Relaxed structures: amorphous As16Te50S34

A learned potential made each cell by melting and quenching, and DFT then relaxed it at 0 K.

A cell of the glass, with its volume free (16 As, 34 S and 50 Te atoms), relaxed in r2SCAN+rVV10:
100
Lattice="14.6778 0 0 0 14.6778 0 0 0 14.6778" pbc="T T T"
Te 1.709 0.958 0.022
Te 7.774 3.488 0.205
S 2.899 5.317 0.179
S 2.331 11.317 0.44
Te 4.261 1.924 0.536
S 8.411 5.812 0.496
As 13.611 5.752 0.724
S 9.803 13.17 0.666
S 14.439 3.784 1.509
As 9.097 0.389 1.651
S 11.305 1.207 1.69
As 10.299 5.326 1.697
Te 5.492 10.014 1.728
Te 12.233 11.16 1.736
Te 4.516 6.02 1.848
S 5.956 13.651 2.115
Te 1.354 13.865 2.079
S 10.907 7.457 2.257
As 8.973 8.652 2.336
Te 14.056 9.143 2.507
Te 3.198 8.643 2.896
As 4.825 0.647 3.184
S 6.454 2.281 3.199
Te 10.131 10.75 3.499
Te 13.533 4.444 3.639
S 1.936 10.807 3.666
Te 0.057 0.909 3.831
S 8.998 14.378 3.793
Te 2.978 4.035 4.083
S 6.84 6.655 4.208
Te 1.017 5.994 4.468
Te 3.778 12.071 4.602
As 8.467 8.18 4.743
Te 7.153 10.506 4.787
As 7.591 1.209 4.866
Te 12.961 8.314 4.885
S 11.934 13.205 4.867
S 11.47 1.844 5.161
S 5.864 14.534 5.287
Te 1.839 1.986 5.636
As 14.109 12.961 5.718
S 11.727 5.284 6.227
Te 5.404 6.455 6.226
As 11.453 14.631 6.524
Te 4.429 9.082 6.59
Te 10.48 3.439 6.689
Te 0.148 9.325 6.69
Te 2.58 13.455 6.671
Te 7.975 12.383 6.876
S 13.626 14.539 7.28
S 13.789 11.374 7.434
S 7.401 6.495 7.653
S 1.494 6.383 8.09
S 9.774 11.559 8.231
S 8.124 1.319 8.267
S 5.374 2.992 8.264
Te 2.271 11.353 8.521
Te 12.861 7.883 8.632
S 11.594 2.396 8.665
Te 3.674 7.306 8.789
As 3.395 3.401 9.216
As 12.868 4.199 9.34
Te 10.476 6.336 9.401
Te 4.853 11.26 9.424
As 7.308 3.123 9.502
Te 6.744 7.844 9.668
S 0.178 3.002 9.779
Te 9.597 0.334 9.893
As 0.226 6.759 9.969
Te 2.025 14.272 10.072
As 8.814 11.44 10.335
Te 4.803 13.988 10.303
S 7.808 13.464 10.61
S 1.024 8.698 10.806
Te 12.483 10.563 10.926
Te 3.577 5.245 11.157
Te 3.144 1.904 11.371
S 6.738 2.086 11.434
S 13.18 0.7 11.482
S 12.401 4.11 11.527
Te 6.392 5.765 11.499
As 14.21 2.725 11.904
Te 10.735 12.473 11.879
Te 9.589 6.391 12.042
Te 0.59 12.186 11.987
Te 6.613 9.7 12.273
Te 8.885 2.396 12.547
Te 2.884 8.324 12.458
Te 9.264 9.007 12.88
S 12.713 9.205 12.854
Te 3.133 12.39 13.174
S 0.042 6.023 13.382
Te 13.198 14.292 13.62
Te 0.004 10.34 14.164
S 11.736 1.534 14.422
Te 5.561 8.014 14.429
Te 5.943 14.262 14.429
S 11.633 5.077 14.54
As 1.617 7.176 14.539
Te 7.864 11.903 14.572

A cell of the glass, with its volume free (16 As, 34 S and 50 Te atoms), relaxed in r2SCAN+rVV10:
100
Lattice="14.6875 0 0 0 14.6875 0 0 0 14.6875" pbc="T T T"
Te 10.98 0.247 0
S 6.179 11.061 0.035
Te 4.057 12.163 0.143
As 14.442 6.533 0.402
Te 0.29 1.132 0.59
As 3.015 3.106 0.703
Te 13.277 9.678 0.79
Te 4.809 6.193 0.901
As 9.874 3.344 1.164
Te 0.632 13.167 1.163
Te 6.717 2.06 1.262
S 11.811 2.216 1.305
S 14.287 4.546 1.499
S 8.746 9.585 1.498
Te 7.433 5.999 1.571
Te 2.512 8.606 1.565
S 4.539 13.787 1.822
Te 8.557 14.144 1.832
As 6.526 9.799 1.94
S 10.643 5.328 1.997
S 0.589 10.157 2.001
S 2.133 1.719 2.213
S 3.92 4.387 2.33
Te 11.035 12.953 2.475
As 12.69 4.976 3.06
S 12.687 7.245 3.233
Te 14.481 12.928 3.842
Te 5.658 2.155 3.855
Te 4.228 12.621 3.923
Te 6.771 11.509 4.002
Te 6.98 7.147 4.101
As 0.094 7.675 4.13
Te 11.984 0.216 4.281
S 10.087 1.835 4.342
Te 10.037 10.579 4.402
Te 0.478 2.5 4.741
Te 9.412 7.802 5.038
S 6.762 0.328 5.054
S 2.547 9.061 5.204
S 0.34 5.678 5.288
Te 1.231 14.641 5.47
S 13.894 9.085 5.644
Te 4.267 5.295 5.844
Te 8.662 1.322 6.181
S 9.678 12.09 6.267
As 4.493 9.23 6.474
Te 11.73 4.585 6.832
Te 13.27 2.328 6.859
Te 3.441 2.816 6.87
As 1.106 9.31 6.943
S 4.597 11.467 6.888
S 1.085 11.622 7.098
Te 11.784 12.87 7.142
Te 0.979 6.137 7.564
Te 7.829 4.833 8.033
Te 5.427 6.342 8.1
Te 5.719 2.186 8.312
S 3.58 8.649 8.392
Te 9.301 7.17 8.476
As 2.968 11.554 8.478
S 3.222 13.844 8.564
Te 13.189 5.855 8.837
Te 12.298 9.11 8.852
Te 11.511 11.68 9.648
Te 8.026 14.016 9.594
S 11.306 1.372 9.716
S 14.462 0.55 9.907
Te 7.619 11.274 9.855
Te 0.135 9.399 9.998
As 1.816 1.643 10.131
As 13.345 2.442 10.266
S 10.142 2.943 10.318
S 0.901 7.244 10.369
As 4.581 13.964 10.372
S 6.718 8.374 10.459
S 9.851 6.715 10.77
Te 4.93 2.699 10.869
S 1.194 3.523 10.891
Te 5.022 11.424 10.947
Te 4.2 5.854 11.37
As 7.955 7.401 11.92
Te 6.69 4.91 12.051
Te 1.259 12.11 12.086
As 7.912 13.958 12.232
Te 2.687 14.515 12.274
As 10.062 2.174 12.516
S 13.097 2.419 12.605
Te 10.6 9.745 12.628
S 10.05 13.324 12.557
S 7.892 1.487 12.759
Te 4.402 8.3 12.76
Te 12.87 6.386 12.988
S 13.126 0.467 13.146
Te 13.271 11.254 13.055
S 9.794 4.107 13.638
As 1.938 8.258 13.71
S 1.567 6.004 13.801
Te 10.749 7.531 14.343
S 4.745 1.864 14.538
Te 9.384 11.518 14.568

A cell of the glass, with its volume free (16 As, 34 S and 50 Te atoms), relaxed in r2SCAN+rVV10:
100
Lattice="14.5843 0 0 0 14.5843 0 0 0 14.5843" pbc="T T T"
Te 11.906 10.302 0.009
Te 2.623 12.345 0.198
As 8.878 4.58 0.318
Te 14.407 13.482 0.296
Te 13.983 3.843 0.378
S 2.446 7.971 0.503
Te 4.788 7.379 0.629
Te 5.808 10.023 0.592
Te 9.14 10.378 0.563
S 8.255 6.73 0.7
As 7.004 1.96 0.776
Te 3.609 4.359 1.07
As 10.773 1.305 1.246
S 11.089 5.307 1.846
As 10.17 7.342 1.856
Te 3.475 1.228 2.053
S 8.121 3.428 2.15
S 0.133 9.417 2.301
As 2.39 9.403 2.312
Te 1.043 4.715 2.398
Te 3.887 13.089 2.567
S 10.669 14.308 2.905
Te 6.926 14.154 3.19
S 0.077 12.842 3.255
Te 5.836 10.063 3.417
Te 11.614 10.751 3.424
S 13.704 1.645 3.499
S 3.119 7.72 3.742
Te 8.006 11.595 3.821
S 9.421 7.184 4.09
As 14.25 10.734 4.109
Te 4.149 4.5 4.342
As 10.325 5.03 4.337
Te 6.673 5.679 4.292
Te 5.027 1.853 4.403
Te 9.163 0.695 4.524
As 1.104 2.226 4.463
As 13.612 14.289 4.744
S 12.48 5.397 4.755
S 2.323 10.791 4.893
S 0.435 7.774 5.491
Te 10.773 9.218 5.594
As 2.54 8.727 5.684
S 0.89 0.302 5.878
S 0.824 3.929 5.994
Te 6.079 7.653 6.174
S 10.279 12.946 6.496
S 9.913 5.026 6.751
Te 6.96 2.438 7.004
As 12.154 5.129 7.023
Te 5.76 12.959 6.958
S 12.419 2.883 7.326
Te 14.014 12.089 7.407
Te 3.143 12.226 7.498
Te 14.154 8.481 7.597
S 3.537 1.315 7.715
As 0.054 2.735 7.776
Te 11.37 11.182 7.782
Te 4.411 5.976 7.852
As 10.129 0.11 8.003
Te 9.108 7.667 8.079
S 13.35 14.358 8.285
As 5.582 0.626 8.398
Te 6.407 4.367 8.924
S 1.18 7.403 9.034
Te 5.474 9.79 8.967
Te 8.256 10.178 9.033
S 8.359 13.884 9.196
S 0.158 4.434 9.33
S 11.746 14.044 9.49
S 10.21 3.205 9.755
Te 2.497 4.295 9.902
Te 11.246 7.649 9.928
As 2.061 9.341 9.903
Te 2.618 1.242 9.963
Te 2.822 12.871 10.2
Te 5.646 7.607 10.654
S 0.027 10.093 10.684
S 8.519 2.68 10.765
S 11.449 4.128 11.116
Te 8.8 0.208 11.444
Te 14.156 1.532 11.375
Te 5.627 12.496 11.474
S 14.058 6.887 12.048
S 2.539 8.597 11.977
Te 11.693 11.052 11.993
Te 9.75 7.036 12.104
Te 14.262 13.434 12.105
Te 8.857 9.832 12.257
S 8.013 12.371 12.422
Te 5.731 0.509 12.542
S 6.456 8.929 12.517
As 0.364 8.916 12.625
Te 11.825 2.29 12.738
Te 2.77 3.499 13.107
Te 3.01 0.66 13.474
Te 6.485 4.016 13.697
Te 12.909 6.248 14.124
S 11.821 14.469 14.458
S 8.858 0.861 14.57

A cell of the glass, with its volume free (16 As, 34 S and 50 Te atoms), relaxed in r2SCAN+rVV10:
100
Lattice="14.6124 0 0 0 14.6124 0 0 0 14.6124" pbc="T T T"
Te 10.063 2.658 0.17
S 3.257 8.685 0.256
Te 5.221 0.317 0.426
Te 6.061 3.07 0.363
Te 1.286 12.526 0.419
Te 4.084 11.979 0.467
S 9.086 0.448 0.893
Te 13.236 1.3 0.944
S 9.966 10.223 0.878
As 7.662 10.337 0.933
Te 13.887 4.855 1.244
As 10.062 8.002 1.188
Te 12.305 13.319 1.185
Te 8.719 4.149 2.023
Te 4.8 8.294 2.017
S 0.364 8.985 2.284
As 4.311 3.861 2.379
S 8.301 7.674 2.702
S 11.795 7.868 2.66
Te 12.895 10.009 2.999
Te 0.421 12.866 2.994
Te 4.415 13.144 3.417
Te 11.097 4.419 3.525
Te 2.356 0.414 3.573
S 5.7 5.231 3.585
As 2.034 9.874 3.56
S 4.453 2.168 3.781
Te 1.412 5.201 3.796
S 3.193 7.905 3.829
As 7.969 12.979 3.806
S 8.038 0.668 3.978
Te 0.068 2.74 4.127
As 11.25 0.071 4.351
S 10.163 12.684 4.392
Te 8.424 9.157 4.575
Te 14.204 6.522 5.343
S 12.978 13.597 5.447
As 5.37 4.19 5.577
S 1.07 9.987 5.637
As 6.626 0.944 5.705
Te 9.794 5.271 5.834
S 7.168 12.435 5.811
S 7.376 3.113 5.878
Te 4.408 11.824 5.934
Te 10.449 7.913 6.049
S 1.842 11.823 6.171
S 10.905 1.311 6.28
Te 0.989 2.654 6.719
Te 5.868 6.611 6.794
As 10.895 11.116 7.117
As 12.276 14.546 7.419
S 7.645 0.082 7.594
Te 14.165 4.836 7.637
Te 3.213 6.08 7.613
Te 4.022 0.315 7.874
S 12.833 10.171 7.974
S 10.627 13.097 8.148
Te 2.376 8.578 8.321
S 9.3 10.121 8.399
Te 4.946 2.777 8.705
Te 8.393 6.259 8.736
Te 5.655 10.168 8.69
S 12.082 6.937 8.835
Te 7.841 1.99 9.053
Te 1.119 12.095 9.273
As 12.025 9.008 9.727
Te 1.989 0.166 9.79
S 13.479 2.535 9.773
Te 6.718 12.284 10.155
Te 2.364 3.356 10.342
As 9.198 11.297 10.347
Te 11.228 1.717 10.596
Te 6.497 5.489 10.614
Te 10.485 5.684 10.602
Te 3.898 8.987 10.617
S 14.078 9.127 10.759
As 12.738 12.892 10.824
Te 8.242 0.601 11.342
S 8.679 9.443 11.549
S 0.253 12.554 11.535
Te 14.542 3.26 11.836
Te 1.832 6.942 11.921
S 12.209 0.116 12.075
S 11.733 11.431 12.257
Te 3.608 12.141 12.313
As 6.718 10.137 12.436
Te 3.842 0.376 12.473
Te 8.376 4.741 12.474
Te 4.238 3.53 12.61
As 13.053 6.624 12.602
As 13.4 9.952 12.794
S 11.767 8.385 13.228
S 0.264 7.378 13.733
S 7.327 11.833 13.83
Te 0.853 0.915 13.851
Te 3.645 6.327 13.943
S 12.214 5.023 14.05
S 7.015 8.599 14.257
Te 1.641 3.8 14.536
S 10.13 13.653 14.539

A cell of the glass, with its volume free (16 As, 34 S and 50 Te atoms), relaxed in r2SCAN+rVV10:
100
Lattice="14.557 0 0 0 14.557 0 0 0 14.557" pbc="T T T"
Te 10.309 10.43 0.032
As 12.495 1.795 0.249
S 6.124 2.538 0.173
S 5.364 9.567 0.448
As 3.894 2.772 0.638
Te 3.692 6.366 0.635
Te 9.159 6.742 0.704
Te 0.877 13.906 0.681
S 11.745 3.855 0.894
Te 12.899 10.207 1.345
S 2.114 10.26 1.566
Te 0.827 6.522 1.696
As 7.025 10.452 1.732
Te 3.305 12.415 1.728
S 8.886 2.993 2.062
Te 0.501 2.338 2.207
Te 13.366 12.835 2.231
S 4.416 0.512 2.328
As 6.751 2.046 2.335
S 7.589 14.474 2.449
Te 11.35 6.87 2.456
As 9.778 0.539 2.872
S 5.604 11.663 2.914
S 7.209 8.612 3.212
Te 0.715 10.276 3.548
Te 14.241 4.708 3.61
Te 4.285 8.31 3.614
S 13.627 1.045 3.657
Te 11.251 9.309 3.716
Te 3.61 4.011 4.086
S 10.111 13.042 4.131
Te 3.14 1.228 4.19
Te 6.605 4.599 4.545
Te 1.668 7.795 4.555
S 9.384 1.596 4.858
As 7.786 10.062 4.924
Te 9.316 5.44 5.127
S 3.591 12.128 5.276
Te 13.108 2.594 5.679
Te 5.348 6.784 5.689
S 4.998 0.74 5.813
As 9.019 14.101 5.821
S 12.721 11.517 6.039
As 12.429 13.809 5.975
S 12.884 6.643 6.153
Te 9.587 8.52 6.16
As 5.637 12.16 6.277
S 6.11 9.922 6.403
Te 2.204 4.652 6.724
Te 1.087 2.144 6.924
As 2.693 12.854 7.221
As 5.103 2.401 7.356
S 10.695 14.218 7.387
S 1.403 10.98 7.499
Te 9.887 10.982 7.625
S 13.964 13.994 7.715
Te 8.987 4.719 7.811
Te 14.059 7.721 7.887
S 7.07 1.381 8.012
Te 12.4 4.449 8.089
As 13.863 11.747 8.054
S 4.624 12.339 8.307
Te 7.288 6.753 8.666
S 3.554 1.392 8.782
Te 0.592 5.277 9.132
S 8.182 10.517 9.231
Te 11.573 7.891 9.372
Te 4.93 4.953 9.58
As 2.885 7.971 9.621
S 4.941 9.007 9.713
Te 12.069 2.265 9.835
As 6.984 1.487 10.262
Te 2.915 3.019 10.47
Te 8.889 8.54 10.649
Te 11.467 12.333 10.624
S 8.517 14.381 10.602
Te 1.258 9.835 10.659
Te 0.895 13.871 10.695
Te 8.607 3.498 11.024
S 2.854 6.871 11.593
S 7.426 12.949 11.586
Te 11.379 9.733 11.76
Te 12.833 3.981 11.885
Te 2.951 12.401 11.859
Te 6.255 4.581 12.012
Te 5.19 9.762 11.957
Te 13.305 13.314 12.421
Te 4.606 0.023 12.643
Te 10.414 6.735 12.78
As 1.837 8.471 12.866
S 14.263 7.6 13.056
S 14.017 2.39 13.178
S 10.599 1.548 13.54
Te 6.179 7.645 13.627
S 3.306 4.478 13.734
S 2.842 1.266 13.777
S 0.01 5.805 13.952
Te 7.478 13.52 13.996
As 9.717 3.462 14.498
Te 10.238 13.183 14.477

A cell of the glass, with its volume free (16 As, 34 S and 50 Te atoms), relaxed in r2SCAN+rVV10:
100
Lattice="14.6518 0 0 0 14.6518 0 0 0 14.6518" pbc="T T T"
As 9.834 2.831 0.021
Te 14.273 7.626 0.11
Te 3.983 13.605 0.147
Te 10.046 9.298 0.176
Te 11.279 13.259 0.235
S 14.42 2.189 0.254
S 0.447 12.346 0.741
Te 4.872 1.525 0.763
Te 6.639 4.637 0.8
As 13.044 11.354 0.793
As 0.423 4.263 0.873
Te 5.751 10.506 1.221
Te 10.64 6.055 1.317
Te 4.577 6.375 1.396
As 7.361 1.107 1.803
S 2.275 8.625 1.879
S 7.495 13.534 1.93
Te 10.887 1.993 2.288
Te 7.125 8.405 2.448
S 13.539 7.735 2.538
S 2.257 0.041 2.848
Te 12.3 4.306 2.789
Te 9.437 9.919 2.795
Te 8.428 5.434 2.859
S 12.57 11.521 3.003
As 0.981 7.102 3.108
As 5.736 12.934 3.283
Te 3.316 10.019 3.549
Te 13.189 13.794 3.696
Te 2.176 2.328 3.794
Te 1.163 13.258 4.417
S 5.738 3.604 4.612
S 4.53 8.334 4.736
S 6.875 11.561 4.686
Te 14.318 2.147 4.848
S 5.886 14.636 4.878
S 9.2 14.353 5.101
S 2.96 5.29 5.234
S 0.996 8.096 5.163
Te 12.271 8.555 5.404
As 7.803 3.094 5.549
Te 10.041 6.977 5.673
As 7.341 13.363 6.035
As 2.904 7.404 6.11
As 5.011 4.993 6.22
S 3.281 11.326 6.426
Te 13.754 5.188 6.589
Te 11.004 13.809 6.63
S 8.033 4.885 6.806
Te 11.08 4.623 6.883
Te 0.613 11.216 7.076
S 2.497 0.644 7.219
S 7.27 1.6 7.232
Te 6.914 9.229 7.225
As 0.6 1.86 7.488
S 4.256 3.459 7.745
Te 13.412 7.647 7.898
S 14.118 0.076 8.246
S 13.098 11.541 8.29
Te 4.226 12.395 8.298
As 1.597 13.702 8.525
Te 9.029 10.321 8.593
As 10.162 1.727 8.693
As 6.227 2.846 8.815
S 9.944 14.124 8.795
Te 10.153 7.798 9.077
Te 1.445 9.373 9.246
Te 1.887 5.153 9.303
Te 5.625 8.033 9.352
S 5.424 0.932 9.697
S 12.112 2.152 9.901
Te 7.753 5.905 9.884
S 1.796 2.763 10.217
S 8.936 2.33 10.528
Te 14.25 6.091 10.528
Te 13.441 10.494 10.461
Te 3.671 10.712 10.532
S 2.081 14.3 10.701
As 10.824 3.383 11.306
S 11.186 11.321 11.268
S 0.344 2.774 11.607
Te 3.792 6.277 11.651
Te 7.006 9.808 11.711
Te 14.525 14.074 11.722
Te 5.923 4.424 11.847
Te 10.768 7.769 11.807
Te 1.24 8.032 11.966
Te 11.24 13.573 12.133
Te 5.334 1.396 12.15
Te 8.551 6.094 12.545
Te 5.546 13.225 12.529
Te 0.484 11.697 13.044
S 11.358 2.124 13.151
S 3.165 9.582 13.324
As 1.555 2.078 13.495
Te 5.08 8.124 13.574
Te 8.019 11.13 13.937
S 13.657 5.422 14.084
S 2.363 4.035 14.255
S 8.491 0.994 14.482
